Relaxed point defects in Be2PtIr (Fm-3m)

Each is one defect in a periodic cell, named by the atoms that it adds and removes. Nearby atoms may have rearranged, and its site needn't be the most stable one. Unless it was free, the lattice is the bulk crystal's, which may come from another functional.

One interstitial H atom (Be8HIr4Pt4), relaxed in r2SCAN with the lattice free:
17
Lattice="0 0.0155 -5.6276 5.6525 0 0 0 -5.6268 0.0155" pbc="T T T"
Pt 2.83 -2.789 -5.609
Pt 0.003 -0.032 -5.573
Ir 2.83 0.001 -5.618
Be 1.433 -4.206 -4.21
Be 4.226 -4.206 -4.21
Be 1.406 -1.417 -4.226
Be 4.254 -1.417 -4.226
Ir 0.003 -5.615 -2.79
Pt 0.003 -2.789 -2.83
Ir 2.83 -2.789 -2.827
Pt 2.83 -0.007 -2.826
H 0.003 -4.585 -1.406
Be 1.605 -4.185 -1.41
Be 4.054 -4.185 -1.41
Be 1.43 -1.427 -1.4
Be 4.23 -1.427 -1.4
Ir 0.003 -2.848 -0.012
